Relaxed structures from a DFT study of these cases:
- (cyclopentadienyl)trimethoxohafnium adsorbed on a full inhibitor layer of (dimethylamino)trimethylsilane (bound by SiMe3(NMe2) → SiC5H14N* + ½ H2; 2.0 per nm²) on bare W(110)
- the reaction HfCp(OMe)3 → C8H13HfO3* + H* (by C-H scission; HfCp(OMe)3 = (cyclopentadienyl)trimethoxohafnium) at a full inhibitor layer of (dimethylamino)trimethylsilane (bound by SiMe3(NMe2) → SiC5H14N* + ½ H2; 2.0 per nm²) on bare W(110)
- the reaction HfCp(OMe)3 → Hf(C5H5)(OMe)2* + OMe* (HfCp(OMe)3 = (cyclopentadienyl)trimethoxohafnium) at a full inhibitor layer of (dimethylamino)trimethylsilane (bound by SiMe3(NMe2) → SiC5H14N* + ½ H2; 2.0 per nm²) on bare W(110)
- the reaction [C5H14NSi]* + HfCp(OMe)3 → OMe* + [C5H14NSi]Hf(C5H5)(OMe)2* (HfCp(OMe)3 = (cyclopentadienyl)trimethoxohafnium) at a full inhibitor layer of (dimethylamino)trimethylsilane (bound by SiMe3(NMe2) → SiC5H14N* + ½ H2; 2.0 per nm²) on bare W(110)
- (cyclopentadienyl)trimethoxohafnium adsorbed on a full inhibitor layer of (dimethylamino)trimethylsilane (bound by SiMe3(NMe2) → SiC5H14N* + ½ H2; 2.0 per nm²), less one molecule per cell, on bare W(110)
- the reaction HfCp(OMe)3 → C8H13HfO3* + H* (by C-H scission; HfCp(OMe)3 = (cyclopentadienyl)trimethoxohafnium) at a full inhibitor layer of (dimethylamino)trimethylsilane (bound by SiMe3(NMe2) → SiC5H14N* + ½ H2; 2.0 per nm²), less one molecule per cell, on bare W(110)

They can include metastable forms and reference structures, such as a clean host or a free molecule. Learned potentials proposed many of the starting structures, and made any amorphous part.

A slab (C18H42HfN2O3Si2W84), relaxed in r2SCAN+rVV10 with the first 42 atoms held:
152
Lattice="12.9382 0 0 -5.9863 11.47 0 0 0 25" pbc="T T F"
W 3.862 0.273 6
W 11.586 0.819 6
W 6.373 1.365 6
W 1.159 1.912 6
W 8.883 2.458 6
W 3.669 3.004 6
W -1.545 3.55 6
W 6.179 4.096 6
W 0.965 4.643 6
W 8.69 5.189 6
W 3.476 5.735 6
W -1.738 6.281 6
W 5.986 6.827 6
W 0.772 7.374 6
W 8.497 7.92 6
W 3.283 8.466 6
W -1.931 9.012 6
W 5.793 9.558 6
W 0.579 10.104 6
W -4.635 10.651 6
W 3.09 11.197 6
W 0 0 8.235
W 7.724 0.546 8.235
W 2.51 1.092 8.235
W 10.235 1.639 8.235
W 5.021 2.185 8.235
W -0.193 2.731 8.235
W 7.531 3.277 8.235
W 2.317 3.823 8.235
W 10.042 4.37 8.235
W 4.828 4.916 8.235
W -0.386 5.462 8.235
W 7.338 6.008 8.235
W 2.124 6.554 8.235
W -3.09 7.101 8.235
W 4.635 7.647 8.235
W -0.579 8.193 8.235
W 7.145 8.739 8.235
W 1.931 9.285 8.235
W -3.283 9.832 8.235
W 4.441 10.378 8.235
W -0.772 10.924 8.235
W -1.558 3.558 10.433
W 3.875 0.267 10.462
W 11.581 0.821 10.478
W 6.369 1.377 10.457
W 1.172 1.91 10.494
W 8.882 2.457 10.483
W 3.654 2.987 10.486
W 6.182 4.114 10.471
W 0.952 4.644 10.462
W 8.681 5.189 10.481
W 3.461 5.709 10.481
W -1.745 6.273 10.469
W 5.975 6.833 10.464
W 0.78 7.382 10.483
W 8.485 7.911 10.475
W 3.284 8.466 10.477
W -1.932 9.013 10.459
W 5.814 9.569 10.465
W 0.587 10.105 10.487
W -4.625 10.675 10.478
W 3.076 11.183 10.475
W 10.247 1.638 12.63
W 5.087 2.168 12.59
W -0.245 2.776 12.597
W 4.826 4.907 12.599
W -0.398 5.46 12.636
W 2.117 6.542 12.613
W -3.103 7.09 12.622
W 4.595 7.659 12.607
W -0.592 8.175 12.616
W 7.139 8.757 12.6
W -3.268 9.799 12.596
W 4.41 10.349 12.611
W -0.733 10.908 12.596
W 7.767 0.506 12.664
W 2.561 1.05 12.746
W 7.559 3.263 12.656
W 10.016 4.38 12.695
W 7.317 6.045 12.73
W -0.003 0.026 12.782
W 2.307 3.818 12.822
W 1.876 9.227 12.818
C 9.39 0.251 14.343
H 4.141 10.838 14.528
C 8.99 3.784 14.62
H 7.924 3.374 14.701
H 9.975 1.082 14.811
O -0.029 0.161 14.911
O 2.53 0.999 14.859
O 2.335 3.583 14.875
Hf 0.751 2.141 15.105
N 7.277 6.075 15.125
H -2.795 7.382 15.095
H 9.541 3.004 15.159
H 4.352 3.293 15.171
H 5.204 5.744 15.151
H 7.932 8.089 15.21
N 1.85 9.35 15.21
H 5.889 0.665 15.318
H 6.18 7.842 15.341
H -3.563 10.436 15.27
H 6.176 4.286 15.421
H -0.263 9.567 15.36
H 5.962 9.884 15.368
H 2.632 7.408 15.461
H 0.336 7.911 15.514
H 3.85 8.684 15.49
C 6.103 5.348 15.646
C 7.157 7.451 15.639
Si 2.192 11.092 15.644
H -1.99 11.21 15.558
C -3.071 11.354 15.631
C 3.458 3.597 15.73
H -1.576 4.102 15.709
Si 8.802 5.288 15.706
C 2.841 8.422 15.815
C 0.536 8.954 15.78
C -2.838 6.627 15.894
C 6.589 10.636 15.852
H -1.835 6.207 15.973
C 6.662 0.624 16.084
H 3.598 4.61 16.12
H 7.006 1.653 16.239
H 7.484 10.147 16.249
C -0.921 3.552 16.361
H 10.974 1.598 16.6
H 3.321 2.902 16.561
H 0.78 4.955 16.623
H 2.635 0.045 16.681
H 5.998 5.491 16.73
H 7.225 7.478 16.739
H 6.038 11.078 16.684
C -1.111 2.223 16.81
C 0.327 3.999 16.845
H -3.053 7.165 16.826
H 2.782 8.445 16.91
H 0.543 9.047 16.876
H 6.243 0.267 17.031
H 4.054 10.551 17.285
C 3.086 11.052 17.304
H 7.807 3.857 17.524
C 8.524 4.68 17.468
C 0.02 1.855 17.576
C 0.905 2.953 17.598
H 9.229 0.608 17.651
H 9.48 4.31 17.852
H 0.177 0.912 18.078
H 1.849 2.986 18.119
H 8.188 5.47 18.146
H 2.468 10.557 18.06

A slab (C18H42HfN2O3Si2W84), relaxed in r2SCAN+rVV10 with the first 42 atoms held:
152
Lattice="12.9382 0 0 -5.9863 11.47 0 0 0 25" pbc="T T F"
W 3.862 0.273 6
W 11.586 0.819 6
W 6.373 1.365 6
W 1.159 1.912 6
W 8.883 2.458 6
W 3.669 3.004 6
W -1.545 3.55 6
W 6.179 4.096 6
W 0.965 4.643 6
W 8.69 5.189 6
W 3.476 5.735 6
W -1.738 6.281 6
W 5.986 6.827 6
W 0.772 7.374 6
W 8.497 7.92 6
W 3.283 8.466 6
W -1.931 9.012 6
W 5.793 9.558 6
W 0.579 10.104 6
W -4.635 10.651 6
W 3.09 11.197 6
W 0 0 8.235
W 7.724 0.546 8.235
W 2.51 1.092 8.235
W 10.235 1.639 8.235
W 5.021 2.185 8.235
W -0.193 2.731 8.235
W 7.531 3.277 8.235
W 2.317 3.823 8.235
W 10.042 4.37 8.235
W 4.828 4.916 8.235
W -0.386 5.462 8.235
W 7.338 6.008 8.235
W 2.124 6.554 8.235
W -3.09 7.101 8.235
W 4.635 7.647 8.235
W -0.579 8.193 8.235
W 7.145 8.739 8.235
W 1.931 9.285 8.235
W -3.283 9.832 8.235
W 4.441 10.378 8.235
W -0.772 10.924 8.235
W 3.902 0.253 10.443
W 11.594 0.83 10.48
W 6.372 1.372 10.479
W 1.143 1.929 10.469
W 8.883 2.462 10.487
W 3.666 2.997 10.469
W -1.555 3.554 10.462
W 6.18 4.111 10.473
W 0.949 4.625 10.481
W 8.68 5.184 10.486
W 3.46 5.72 10.473
W -1.754 6.26 10.464
W 5.977 6.829 10.467
W 0.775 7.38 10.475
W 8.492 7.91 10.47
W 3.284 8.469 10.482
W -1.926 9.02 10.47
W 5.811 9.563 10.455
W 0.608 10.1 10.512
W -4.623 10.663 10.462
W 3.083 11.19 10.47
W 2.565 1.071 12.555
W 10.257 1.652 12.602
W 4.801 4.912 12.591
W -0.412 5.454 12.603
W 2.106 6.555 12.618
W -3.097 7.086 12.603
W 4.589 7.669 12.612
W -0.6 8.14 12.614
W 7.146 8.759 12.581
W 4.413 10.362 12.609
W 7.784 0.529 12.702
W 5.066 2.216 12.656
W -0.24 2.724 12.748
W 7.539 3.27 12.67
W 9.986 4.382 12.725
W 7.307 6.063 12.75
W -3.255 9.797 12.654
W -0.784 10.957 12.733
W -5.958 11.452 12.749
W 2.325 3.849 12.8
W 1.911 9.198 12.81
H 0.111 9.434 13.691
H 0.616 11.362 13.953
C 9.453 0.3 14.347
C 4.088 1.044 14.268
C -2.609 11.166 14.271
H 4.224 10.879 14.485
C 8.911 3.811 14.648
H 10.094 1.149 14.724
H 7.822 3.453 14.705
O 0.269 0.002 14.852
O -0.144 2.608 14.879
O 2.278 3.636 14.889
Hf 1.705 1.576 14.962
N 7.257 6.176 15.147
H -2.692 7.321 15.129
H 9.403 3.006 15.207
H 5.169 5.99 15.216
H 8.05 8.145 15.232
H 6.282 8.036 15.284
H 6.029 4.461 15.436
H -0.094 4.612 15.423
N 1.955 9.495 15.374
H 2.651 7.514 15.477
H 3.929 8.72 15.501
H 6.569 1.352 15.578
C 7.212 7.573 15.634
C 4.049 1.502 15.651
C -0.522 3.654 15.748
Si 8.753 5.325 15.72
H 2.034 5.504 15.712
C 6.044 5.523 15.687
H 0.357 8.159 15.728
H -0.119 9.864 15.718
H 5.82 10.231 15.684
C -2.997 10.942 15.654
H -1.61 3.747 15.752
Si 2.459 11.189 15.815
C 2.566 4.564 15.904
H 3.638 4.771 15.942
C -2.819 6.587 15.937
C 2.927 8.493 15.872
C 6.41 11.119 15.935
H 4.508 2.415 16.001
H -1.854 6.086 16.038
C 0.662 9.167 16.023
H -3.538 10.071 15.998
H 11.713 0.465 16.195
C 7.115 0.882 16.391
C 3.457 0.516 16.468
H 7.229 7.61 16.735
H -0.177 3.436 16.769
H 5.977 5.65 16.776
H 7.032 10.89 16.813
H 2.249 4.169 16.878
H -3.011 7.145 16.862
H 7.617 1.662 16.973
H 2.936 8.455 16.969
H 6.4 0.392 17.056
H 0.761 9.203 17.118
H 4.34 10.352 17.355
C 3.49 11.03 17.39
H 3.358 0.566 17.547
C 8.448 4.733 17.488
H 7.679 3.961 17.551
H 9.842 0.551 17.675
H 9.379 4.298 17.869
H 8.175 5.545 18.168
H 2.831 10.696 18.199
